Relaxed structures: amorphous SiO2/HfO2 with an oxide layer of 50% Ta and 50% Tm

Each slab has the added oxide between SiO2 below and HfO2 above. Learned potentials melted, quenched and relaxed it. DFT then relaxed only its middle, for up to 12 steps.

A slab (Hf24O112Si24Ta4Tm4), relaxed in r2SCAN:
168
Lattice="10.5 0 0 0 10.5 0 0 0 30" pbc="T T F"
O 3.533 9.895 5.444
O 1.272 0.677 5.533
O 3.287 2.171 5.5
O 3.229 7.18 5.793
O 9.991 2.781 5.887
Si 2.821 0.724 6.047
O 2.45 4.68 6.011
O 9.232 0.253 6.236
O 5.011 3.895 6.188
Si 0.002 1.269 6.294
O 7.404 2.807 6.343
Si 3.462 3.5 6.407
Si 3.416 8.642 6.474
Si 2.376 6.126 6.705
Si 8.826 3.444 6.815
O 8.62 5.064 6.913
O 0.836 6.633 6.867
Si 6.089 3.212 7.191
O 1.993 8.897 7.27
O 4.726 8.61 7.408
O 7.237 9.408 7.362
Si 8.752 9.887 7.535
O 6.768 6.92 7.607
O 3.221 0.674 7.653
O 9.786 8.64 7.708
Si 0.744 7.982 7.797
O 0.48 1.343 7.853
O 5.498 1.942 8.013
O 3.233 3.182 8.006
Si 7.53 5.58 8.029
Si 6.188 8.374 8.025
O 6.457 4.384 8.242
O 3.021 6.167 8.22
O 9.069 2.975 8.357
Si 3.953 1.817 8.555
O 8.807 0.345 8.855
Si 9.789 1.639 8.914
O 1.101 7.634 9.379
O 7.999 5.916 9.553
O 6.133 8.726 9.564
Si 2.534 6.77 9.669
O 4.145 1.329 10.084
O 3.72 7.703 10.167
O 10.393 1.889 10.345
Si 5.145 8.212 10.737
O 2.151 5.741 10.846
Si 7.57 6.507 11.036
O 1.389 10.203 11.237
O 5.979 6.942 11.313
O 8.518 7.758 11.287
Tm 10.266 8.849 11.349
Si 4.684 0.672 11.517
O 4.803 9.533 11.571
O 10.285 5.072 11.685
Si 10.005 1.697 11.895
O 6.139 1.175 12.029
O 9.105 0.334 12.133
O 7.725 5.269 12.094
Si 1.121 5.878 12.119
O 8.921 2.866 12.21
Si 1.912 0.496 12.518
O 3.442 0.999 12.511
Si 9.038 4.465 12.546
O 0.848 7.439 12.492
O 0.875 1.762 12.748
O 1.715 5.138 13.441
Ta 7.565 0.914 13.462
O 4.404 3.441 13.736
O 1.694 9.997 13.811
O 3.361 7.465 13.981
O 7.026 2.861 14.126
O 9.381 4.588 14.119
Tm 3.801 5.374 14.357
O 7.716 9.842 14.392
Si 5.465 2.564 14.492
O 8.972 1.464 14.628
O 5.606 0.915 14.677
Ta 1.967 8.362 14.684
Hf 0.67 4.883 15.225
O 0.473 7.242 15.307
Tm 8.632 3.292 15.845
O 5.212 5.502 15.848
O 0.441 3.059 15.912
O 5.343 2.842 16.132
O 2.43 5.167 16.061
Hf 8.794 10.443 16.122
O 0.24 0.409 16.21
O 3.215 1.29 16.43
O 2.515 8.794 16.363
O 9.786 5.565 16.653
Hf 5.271 0.684 16.825
Si 5.541 4.326 16.837
Si 10.155 7.161 16.795
O 9.1 8.407 16.799
O 7.801 1.59 16.858
Ta 1.505 1.585 17.012
O 7.132 4.385 17.173
O 6.934 9.768 17.208
O 0.793 7.302 17.974
O 4.541 4.177 18.118
O 4.266 9.968 18.152
O 1.562 3.05 18.31
Tm 2.539 5.116 18.251
O 1.546 0.192 18.424
Hf 2.542 8.808 18.447
O 9.222 10.483 18.445
O 5.694 1.607 18.539
O 9.255 3.3 18.482
O 3.53 7.026 18.537
O 8.728 6.931 18.748
Ta 7.913 8.852 18.724
Hf 7.858 1.637 18.923
Hf 7.989 4.96 18.983
O 6.306 8.124 19.299
O 6.251 5.513 19.73
O 1.064 5.271 19.813
O 7.073 10.423 19.835
O 7.07 3.242 19.879
Hf 5.078 0.011 19.98
Hf 0.21 3.329 20.018
Hf 5.116 3.493 20.007
Hf 4.866 6.917 20.03
Hf 10.444 6.98 20.014
Hf 0.175 0.053 20.07
O 1.192 8.674 20.059
O 9.116 8.755 20.425
O 1.169 1.693 20.509
O 4.16 1.74 20.529
O 9.189 1.653 20.513
O 3.832 5.107 20.487
O 3.92 8.819 20.464
O 9.207 5.164 20.57
O 5.108 3.467 22.157
O 10.36 3.462 22.173
O 5.109 6.969 22.153
O 10.36 6.964 22.174
O 5.107 10.47 22.156
O 10.358 10.46 22.171
O 2.582 3.467 22.355
O 7.834 3.47 22.362
O 2.579 6.967 22.35
O 7.836 6.972 22.362
O 2.58 10.464 22.352
O 7.832 10.473 22.363
Hf 3.699 1.716 22.638
Hf 3.698 5.219 22.637
Hf 3.698 8.717 22.635
Hf 8.95 1.72 22.657
Hf 8.951 5.22 22.658
Hf 8.95 8.722 22.656
Hf 6.36 3.471 23.745
Hf 6.36 6.971 23.742
Hf 6.359 10.472 23.745
Hf 1.119 3.463 23.752
Hf 1.118 6.964 23.752
Hf 1.118 10.462 23.75
O 5.069 1.723 24.113
O 10.327 1.714 24.126
O 5.067 5.224 24.111
O 10.323 5.212 24.131
O 5.067 8.721 24.109
O 10.323 8.72 24.129
O 2.269 1.713 24.169
O 7.51 1.723 24.18
O 2.266 5.218 24.17
O 7.507 5.221 24.174
O 2.267 8.711 24.17
O 7.507 8.723 24.175

A slab (Hf24O112Si24Ta4Tm4), relaxed in r2SCAN:
168
Lattice="10.5 0 0 0 10.5 0 0 0 29" pbc="T T F"
O 6.418 1.572 5.081
O 6.151 4.342 5.107
O 4.098 6.416 5.082
O 1.29 6.825 5.126
O 9.166 7.465 5.226
O 8.534 3.008 5.254
O 7.341 9.453 5.388
Si 6.956 3.012 5.65
O 4.811 10.078 5.646
O 0.769 2.7 5.653
O 10.021 4.987 5.715
Si 5.498 5.743 5.714
O 6.619 6.899 5.658
Si 6.309 0.128 5.84
Si 2.75 7.057 5.821
Si 10.364 6.546 5.856
Si 7.791 7.989 5.941
O 2.642 0.963 6.111
Si 9.867 3.431 6.061
O 2.774 8.665 6.052
Si 3.431 10.082 6.475
Si 2.055 2.389 6.609
O 3.116 3.634 6.629
O 5.06 5.32 7.22
O 2.64 6.227 7.215
O 6.863 2.955 7.283
O 6.517 0.387 7.425
O 10.346 6.828 7.467
O 8.091 8.083 7.548
O 9.66 3.035 7.636
Si 3.524 4.917 7.574
O 3.594 10.123 8.081
O 1.585 2.335 8.167
Si 6.589 1.735 8.31
Si 9.029 7.041 8.387
O 8.13 5.674 8.561
Si 0.212 2.847 8.839
O 5.175 2.064 9.034
O 3.399 4.61 9.116
O 7.587 1.293 9.547
O 0.24 4.262 9.628
Si 3.567 9.808 9.658
O 9.467 7.603 9.832
O 10.327 1.701 9.901
O 5.989 4.47 9.9
Si 7.302 5.408 9.937
O 4.561 8.545 9.925
O 2.05 9.498 10.169
Si 4.418 4.637 10.368
O 6.652 6.84 10.427
O 3.95 0.549 10.631
Si 4.778 1.937 10.618
O 8.423 4.771 10.944
Si 5.189 7.412 10.881
O 4.217 6.12 11.004
Si 7.375 0.969 11.15
O 3.985 3.259 11.115
Si 10.07 4.614 11.078
Si 9.817 7.425 11.429
Si 10.209 1.781 11.508
O 6.092 1.859 11.549
O 0.179 6.022 11.559
Si 1.499 9.708 11.669
O 7.055 9.953 11.658
O 0.219 8.714 11.892
O 8.723 1.352 11.951
O 10.438 3.313 11.999
O 0.748 0.666 12.098
O 8.587 7.374 12.389
O 5.476 8.001 12.373
O 2.431 9.473 12.923
Si 6.253 9.383 12.977
O 5.481 4.78 13.062
Tm 6.993 6.451 13.383
O 5.196 10.37 13.58
O 8.036 4.85 14.2
O 7.096 8.681 14.194
Tm 0.399 9.846 14.236
Ta 4.779 4.606 14.714
O 3.078 5.552 14.653
Tm 3.626 9.768 14.785
O 1.141 7.975 14.949
O 3.702 2.957 14.965
O 1.838 0.614 15.133
O 5.844 6.165 15.303
O 9.375 10.001 15.564
Ta 2.303 6.819 15.777
O 6 3.768 16.038
Ta 7.699 4.948 15.994
O 3.755 7.905 15.988
O 8.425 6.82 16.095
Hf 8.004 8.737 16.07
Ta 2.615 2.059 16.199
O 1.31 3.424 16.331
O 4.099 0.483 16.424
O 8.937 3.719 16.526
O 1.576 6.181 17.393
O 6.524 9.129 17.379
O 3.713 2.457 17.842
O 1.373 1.493 17.863
Hf 10.432 3.418 17.872
O 4.077 5.327 17.877
O 6.799 5.319 17.857
O 6.367 1.897 18.038
Tm 5.263 7.164 17.972
O 9.154 8.831 17.989
O 1.231 8.907 17.999
Hf 5.193 0.178 18.127
O 9.316 1.692 18.115
Hf 5.408 3.706 18.228
O 9.664 5.393 18.272
O 4.11 8.947 18.32
Hf 0.036 7.208 18.418
Hf 0.057 0.046 18.47
O 1.49 3.781 19.284
Hf 7.835 1.886 19.531
Hf 2.594 1.98 19.547
Hf 2.768 5.413 19.47
Hf 8.028 5.357 19.545
O 6.789 7.194 19.522
Hf 2.617 8.858 19.573
Hf 7.813 8.883 19.593
O 6.721 0.044 19.665
O 4.029 0.451 19.838
O 6.75 3.696 19.768
O 1.468 7.073 19.807
O 1.467 0.131 19.921
O 9.237 3.553 19.94
O 9.259 0.052 20.035
O 4.02 3.691 19.992
O 4.001 7.06 19.958
O 9.273 7.207 20.035
O 2.865 1.902 21.647
O 2.865 5.404 21.648
O 8.115 5.403 21.65
O 2.866 8.902 21.647
O 8.115 8.9 21.649
O 8.115 1.902 21.65
O 0.142 1.899 21.85
O 5.394 1.901 21.845
O 0.143 5.399 21.848
O 5.394 5.4 21.844
O 0.143 8.899 21.847
O 5.393 8.901 21.844
Hf 9.532 0.147 22.134
Hf 4.282 0.152 22.132
Hf 9.531 3.648 22.136
Hf 4.282 3.652 22.131
Hf 9.531 7.148 22.135
Hf 4.281 7.151 22.13
Hf 1.618 1.898 23.235
Hf 6.867 1.9 23.235
Hf 1.619 5.398 23.235
Hf 6.868 5.4 23.235
Hf 1.619 8.897 23.234
Hf 6.867 8.9 23.234
O 8.164 0.149 23.607
O 2.915 0.15 23.604
O 2.914 3.651 23.603
O 8.163 3.652 23.608
O 2.915 7.151 23.606
O 8.164 7.151 23.609
O 0.473 0.147 23.66
O 5.722 0.151 23.657
O 0.473 3.649 23.663
O 5.722 3.652 23.658
O 0.475 7.148 23.66
O 5.723 7.151 23.656

A slab (Hf24O112Si24Ta4Tm4), relaxed in r2SCAN:
168
Lattice="10.5 0 0 0 10.5 0 0 0 29" pbc="T T F"
O 2.559 4.74 5.038
O 5.259 4.156 5.108
O 4.433 6.752 5.052
O 10.474 4.151 5.375
Si 4.066 5.213 5.486
O 2.59 8.597 5.485
O 5.133 9.379 5.548
O 5.955 1.586 5.593
O 7.864 3.404 5.786
O 10.284 9.016 5.763
Si 4.122 8.143 5.891
Si 6.244 3.152 5.972
Si 1.242 4.993 5.99
O 0.971 6.608 6.021
O 7.634 10.082 6.049
Si 6.064 0.06 6.206
Si 1.165 8.214 6.192
Si 9.262 3.897 6.45
Si 8.955 9.348 6.689
O 3.843 5.244 7.085
O 9.126 5.378 7.092
O 8.441 7.936 7.262
O 5.896 3.523 7.518
O 1.379 4.453 7.542
O 4.256 7.725 7.489
O 5.434 0.229 7.706
O 9.848 2.943 7.665
O 1.408 8.662 7.726
O 6.817 6.023 7.866
Si 8.358 6.497 7.942
O 9.446 10.3 7.903
Si 3.867 6.323 8.279
Si 0.545 3.571 8.639
Si 6.134 4.733 8.58
O 7.433 1.389 8.932
Si 6.162 0.326 9.142
O 2.569 6.673 9.122
Si 8.499 0.151 9.158
Si 1.725 8.058 9.177
O 4.857 5.486 9.278
O 7.246 9.582 9.39
O 1.327 2.494 9.511
O 8.691 6.481 9.527
O 7.105 4.117 9.741
O 0.065 4.711 9.75
O 0.387 7.534 9.885
O 2.419 9.19 10.043
Si 10.107 6.183 10.235
O 5.147 0.585 10.349
O 9.426 0.336 10.449
Si 1.429 2.342 11.148
Si 7.211 3.661 11.277
O 2.049 0.892 11.368
Si 2.308 9.815 11.536
O 7.868 2.206 11.58
Si 9.203 1.279 11.755
O 10.425 2.323 11.793
O 5.707 3.725 11.845
O 2.161 3.537 11.91
O 10.099 6.265 11.895
Si 4.956 0.288 11.973
O 8.072 4.713 12.16
O 3.798 9.665 12.168
O 1.166 9.121 12.398
O 4.296 1.658 12.638
O 6.328 10.41 12.648
O 9.146 0.305 13.045
Si 9.261 5.375 12.982
Si 5.056 2.984 13.109
Tm 9.992 8.736 13.469
Tm 1.85 4.304 13.787
O 4.159 4.126 13.937
O 10.172 4.407 13.878
O 8.693 6.56 14.007
O 6.215 2.5 14.146
O 6.139 6.276 14.21
Tm 7.32 0.459 14.402
O 2.617 6.301 14.593
Ta 4.462 5.92 14.979
Si 7.52 6.099 15.112
O 0.784 8.408 15.145
O 1.564 2.824 15.32
O 8.9 9.477 15.277
O 7.645 4.516 15.514
O 6.098 9.706 15.468
O 4.361 7.552 16.025
O 3.028 9.955 16.049
O 4.267 1.863 16.079
Hf 5.928 3.07 16.106
Tm 9.627 3.671 16.057
Ta 2.334 7.976 16.202
O 0.657 0.496 16.329
Ta 2.401 1.452 16.318
O 7.552 1.842 16.283
O 7.482 6.973 16.427
O 4.862 4.91 16.455
O 10.279 5.479 16.649
Ta 10.042 9.54 16.737
Hf 4.969 9.593 16.927
O 2.356 6.347 17.375
O 0.986 8.407 17.539
O 9.113 0.108 18.011
O 2.304 2.105 18.023
O 3.308 8.523 18.028
O 9.236 2.944 18.097
O 6.085 2.986 18.118
O 9.273 8.155 18.198
O 5.925 0.28 18.251
Hf 0.351 6.414 18.305
O 5.809 8.192 18.32
Hf 7.646 1.567 18.39
Hf 4.224 6.551 18.442
Hf 7.56 6.946 18.431
O 6.099 5.643 18.936
O 8.971 5.63 19.065
O 3.78 4.683 19.216
O 0.911 4.695 19.259
Hf 2.351 3.256 19.677
Hf 9.574 3.822 19.841
Hf 5.617 3.853 19.843
O 0.708 10.057 19.794
Hf 2.36 8.935 19.859
Hf 9.354 9.48 19.917
O 7.708 0.21 20.02
Hf 5.962 9.583 19.977
O 0.764 7.448 20.146
O 4.175 2.447 20.25
O 7.609 2.895 20.154
O 3.874 7.263 20.203
O 7.613 8.055 20.214
O 4.059 9.908 20.17
O 0.559 2.441 20.269
O 2.373 0.526 21.808
O 5.871 0.526 21.808
O 9.374 0.526 21.809
O 2.371 5.777 21.807
O 5.872 5.777 21.807
O 9.374 5.777 21.805
O 2.372 3.051 22
O 5.872 3.052 22.003
O 9.37 3.052 22
O 2.372 8.303 21.998
O 5.872 8.303 22.002
O 9.372 8.303 22
Hf 0.621 1.937 22.29
Hf 4.122 1.937 22.291
Hf 7.621 1.937 22.291
Hf 0.621 7.187 22.289
Hf 4.121 7.188 22.289
Hf 7.621 7.188 22.289
Hf 2.372 4.523 23.39
Hf 5.872 4.524 23.39
Hf 9.372 4.524 23.39
Hf 2.372 9.773 23.391
Hf 5.873 9.773 23.392
Hf 9.373 9.773 23.392
O 0.623 0.568 23.765
O 4.122 0.567 23.766
O 7.622 0.566 23.765
O 0.621 3.376 23.813
O 4.122 3.376 23.816
O 7.621 3.375 23.818
O 0.621 5.818 23.763
O 4.121 5.817 23.763
O 7.624 5.817 23.763
O 0.622 8.625 23.814
O 4.121 8.625 23.815
O 7.622 8.625 23.817

A slab (Hf24O112Si24Ta4Tm4), relaxed in r2SCAN:
168
Lattice="10.5 0 0 0 10.5 0 0 0 29" pbc="T T F"
O 8.712 0.802 5.037
O 3.571 0.845 5.204
O 0.924 1.578 5.151
O 3.072 6.178 5.192
O 9.361 3.34 5.279
O 2.744 3.464 5.292
O 6.132 10.405 5.435
O 8.337 8.736 5.478
Si 9.87 1.815 5.616
O 0.664 5.128 5.6
Si 2.43 1.911 5.721
O 8.807 6.131 5.688
O 4.128 8.732 5.662
Si 2.249 4.91 5.841
Si 7.721 10.218 5.78
Si 9.651 4.77 6.022
Si 4.583 10.281 5.962
Si 3.612 7.319 6.249
Si 8.448 7.494 6.518
O 4.711 6.505 7.127
O 9.931 1.533 7.22
O 7.008 7.413 7.212
O 2.51 1.845 7.348
O 2.352 7.602 7.258
O 7.852 10.403 7.393
O 2.392 4.998 7.466
O 4.439 0.126 7.564
O 9.295 4.494 7.595
O 9.434 7.773 7.796
O 7.606 2.42 7.889
O 6.715 4.896 7.977
Si 6.062 6.389 7.987
Si 8.604 1.15 8.074
Si 7.96 3.932 8.347
Si 2.115 6.365 8.297
Si 3.667 1.329 8.366
O 4.771 2.489 8.742
O 0.735 6.566 9.109
Si 10.018 7.605 9.255
O 3.175 6.541 9.541
O 5.825 6.909 9.487
O 2.968 0.334 9.617
O 8.945 0.84 9.615
O 8.339 4.091 9.901
O 10.279 9.084 9.88
O 9.003 6.99 10.349
Si 4.46 7.111 10.3
O 4.382 8.703 10.696
Si 9.455 10.232 10.65
Si 3.263 9.921 10.897
Si 8.355 4 11.481
O 2.081 8.918 11.54
O 4.639 5.987 11.555
O 8.18 9.762 11.582
O 10.464 0.395 11.74
O 9.234 2.7 11.815
Si 8.669 6.716 11.88
O 6.807 4.151 11.989
O 7.062 6.737 12.004
O 3.553 0.505 12.138
O 9.189 5.219 12.228
O 1.515 2.337 12.309
Si 10.464 1.862 12.412
Si 6.057 5.554 12.385
Si 2.145 8.116 12.937
Si 2.851 1.676 13.035
O 9.091 7.827 13.003
Si 8.134 9.158 13.09
O 1.821 6.532 13.189
Tm 3.452 5.083 13.344
O 3.689 2.958 13.511
O 3.716 8.128 13.521
O 6.595 8.862 13.547
O 5.438 5.533 13.851
O 10.115 1.8 13.984
O 1.181 8.795 14.035
O 8.654 10.175 14.252
O 2.336 0.809 14.417
O 8.081 3.409 14.651
Ta 5.088 8.802 14.664
O 4.866 0.11 14.936
Tm 0.272 10.435 15.037
Hf 8.001 1.576 15.05
O 1.515 3.16 15.319
Tm 9.976 3.763 15.395
O 3.146 5.381 15.538
Tm 1.533 7.223 15.623
O 3.146 8.932 15.986
Ta 3.227 0.299 16.095
O 9.559 1.696 16.35
O 0.262 5.548 16.282
O 5.754 8.323 16.314
O 6.616 1.674 16.363
Ta 2.87 3.728 16.36
O 0.161 8.742 16.385
O 3.972 2.14 16.577
O 1.535 0.603 17.018
O 1.578 3.594 17.892
Hf 5.739 1.689 18.049
O 9.504 3.66 18.044
O 1.561 7.064 18.007
O 4.205 10.494 17.963
O 4.008 4.185 18.074
Hf 0.102 1.817 18.191
O 6.534 3.733 18.205
O 6.739 6.805 18.201
O 9.486 7.023 18.247
O 6.724 10.379 18.187
Hf 0.266 5.388 18.324
O 4.294 6.93 18.298
Hf 5.624 8.645 18.325
Hf 0.16 8.682 18.325
O 9.664 0.003 18.36
Ta 5.58 5.338 18.72
O 1.765 1.706 19.546
O 1.808 9.046 19.527
Hf 8.153 3.548 19.648
Hf 2.854 7.138 19.624
Hf 3.062 0.14 19.689
O 7.087 1.791 19.683
Hf 2.867 3.556 19.658
Hf 8.155 7.002 19.738
Hf 8.125 10.476 19.681
O 1.781 5.313 19.814
O 7.012 8.691 19.885
O 4.296 1.892 19.994
O 9.575 1.932 20.056
O 6.953 5.264 20.13
O 9.524 5.269 20.106
O 4.296 8.848 20.082
O 4.323 5.266 20.216
O 9.515 8.737 20.166
O 3.142 0.067 21.79
O 8.395 0.061 21.788
O 3.143 3.555 21.781
O 8.398 3.573 21.78
O 3.149 7.044 21.787
O 8.401 7.072 21.779
O 0.421 0.063 21.995
O 5.667 0.065 21.984
O 0.42 3.566 21.982
O 5.672 3.564 21.968
O 0.428 7.067 21.979
O 5.674 7.06 21.97
Hf 4.551 1.815 22.27
Hf 9.808 1.816 22.273
Hf 4.552 5.31 22.265
Hf 9.808 5.318 22.266
Hf 4.559 8.809 22.268
Hf 9.808 8.813 22.277
Hf 1.893 0.062 23.378
Hf 7.139 0.065 23.369
Hf 1.892 3.562 23.369
Hf 7.136 3.568 23.361
Hf 1.891 7.058 23.371
Hf 7.142 7.064 23.361
O 3.182 1.815 23.747
O 8.428 1.822 23.735
O 3.181 5.301 23.741
O 8.428 5.322 23.731
O 3.183 8.806 23.735
O 8.431 8.815 23.744
O 0.741 1.816 23.803
O 5.989 1.821 23.794
O 0.738 5.316 23.799
O 5.987 5.315 23.79
O 0.743 8.808 23.808
O 5.992 8.811 23.792

A slab (Hf24O112Si24Ta4Tm4), relaxed in r2SCAN:
168
Lattice="10.5 0 0 0 10.5 0 0 0 30" pbc="T T F"
O 4.519 5.859 5.405
O 6.736 7.377 5.544
O 4.384 8.617 5.506
O 4.951 3.143 5.739
O 5.227 0.574 5.941
O 8.844 5.83 5.882
Si 5.155 7.275 5.928
O 8.979 3.137 6.081
O 2.621 10.382 6.194
O 0.638 4.596 6.338
Si 4.517 4.554 6.396
Si 4.161 9.939 6.413
Si 8.043 7.101 6.479
O 9.036 8.365 6.541
O 8.569 0.456 6.587
O 1.422 2.11 6.649
Si 9.541 4.578 6.598
Si 5.426 1.963 6.756
Si 8.461 1.982 7.103
O 3.075 4.313 7.089
Si 1.598 0.597 7.229
Si 1.624 3.633 7.203
O 6.899 2.22 7.322
Si 9.264 9.726 7.377
O 0.322 10.137 7.422
O 5.689 4.797 7.503
O 5.017 7.252 7.554
O 7.51 6.721 7.976
O 4.508 1.939 8.11
O 4.37 9.854 8.052
O 9.303 4.631 8.231
Si 6.006 6.187 8.275
O 9.339 2.092 8.484
O 2.257 0.732 8.708
O 1.1 3.578 8.756
O 8.564 9.489 8.845
Si 3.866 0.668 8.894
Si 10.008 3.449 9.116
O 5.704 6.026 9.857
O 4.477 0.659 10.378
Si 8.529 9.632 10.45
O 9.392 3.665 10.544
O 7.041 10.23 10.758
O 9.655 0.199 11.005
O 8.884 8.13 11.092
O 0.951 7.226 11.263
Si 5.701 0.357 11.433
Si 5.242 5.825 11.414
O 3.806 6.734 11.594
O 4.787 4.331 11.828
Si 9.92 7.159 11.898
Si 9.321 3.93 12.114
O 9.646 5.562 12.177
O 5.843 1.76 12.302
O 5.129 9.698 12.393
Si 9.705 0.953 12.461
O 6.296 6.405 12.464
O 10.142 2.529 12.555
Ta 2.342 7.238 12.553
O 2.197 3.532 12.711
O 8.16 0.943 12.92
O 7.907 3.824 12.904
Hf 4.083 2.903 13.084
O 10.234 7.818 13.346
O 2.809 8.882 13.308
O 10.419 10.465 13.523
O 3.582 0.982 13.581
Si 4.069 9.947 13.612
O 2.038 5.915 13.818
Ta 7.205 2.167 13.955
Si 1.865 4.273 14.106
Tm 6.834 5.461 14.248
Si 9.906 9.107 14.311
O 5.72 3.454 14.435
O 8.256 9.12 14.506
O 0.442 4.027 14.808
O 3.202 3.764 14.914
O 4.856 9.406 14.907
O 6.395 0.914 15.001
O 8.645 2.561 15.282
O 8.626 5.223 15.309
O 0.193 8.925 15.643
Ta 6.72 9.523 15.558
Si 9.54 3.981 15.701
O 5.194 5.743 15.656
Hf 4.712 3.889 16.459
O 3.101 7.727 16.519
O 6.284 7.92 16.458
Ta 4.634 7.03 17.076
Tm 1.589 9.22 17.141
O 7.352 10.337 17.073
O 3.152 0.085 17.168
O 9.882 3.635 17.237
O 6.415 3.679 17.376
Tm 8.935 1.478 17.496
O 3.519 2.668 17.661
O 4.012 5.297 17.819
O 0.058 0.159 17.92
Si 3.648 1.115 18.239
O 5.175 0.871 18.807
O 4.976 7.854 18.815
O 8.393 5.443 19.091
O 1.31 5.53 19.06
O 1.083 8.334 19.05
O 8.442 2.83 19.2
O 1.242 3.016 19.215
O 8.363 8.248 19.205
O 8.344 0.319 19.272
Hf 2.937 4.225 19.35
Hf 6.819 4.16 19.312
Tm 6.561 9.63 19.278
Hf 10.133 4.386 19.4
Hf 9.942 9.501 19.528
O 4.883 3.542 19.658
O 2.956 0.997 19.766
O 6.376 5.82 20.486
O 3.243 5.797 20.6
Hf 8.265 6.875 20.637
Hf 1.377 7.025 20.597
Hf 4.951 1.858 20.731
Hf 8.334 1.6 20.838
Hf 1.314 1.809 20.781
Hf 4.77 7.131 20.764
O 10.262 0.526 20.87
O 10.103 5.849 20.858
O 6.51 0.576 20.972
O 6.526 8.31 21.149
O 3.002 3.048 21.239
O 6.757 3.061 21.166
O 10.091 3.102 21.181
O 3.083 8.275 21.198
O 10.111 8.313 21.211
O 1.347 7.163 22.838
O 4.84 7.158 22.842
O 8.339 7.16 22.839
O 1.351 1.907 22.863
O 4.843 1.905 22.864
O 8.338 1.905 22.865
O 1.347 4.433 23.048
O 1.349 9.69 23.036
O 4.852 9.688 23.039
O 8.347 9.688 23.037
O 4.843 4.431 23.058
O 8.343 4.43 23.053
Hf 10.095 3.319 23.345
Hf 3.099 8.571 23.318
Hf 6.597 8.57 23.32
Hf 10.098 8.573 23.316
Hf 3.094 3.315 23.35
Hf 6.592 3.317 23.351
Hf 1.35 0.649 24.44
Hf 4.85 0.649 24.443
Hf 8.348 0.649 24.442
Hf 1.346 5.911 24.427
Hf 4.843 5.911 24.434
Hf 8.344 5.911 24.429
O 3.096 1.943 24.824
O 6.592 1.945 24.826
O 10.097 1.944 24.815
O 3.092 7.203 24.795
O 6.592 7.204 24.797
O 10.094 7.203 24.788
O 3.091 4.761 24.87
O 6.595 4.764 24.869
O 10.097 4.764 24.863
O 3.101 9.999 24.854
O 6.601 10 24.86
O 10.099 10.001 24.854
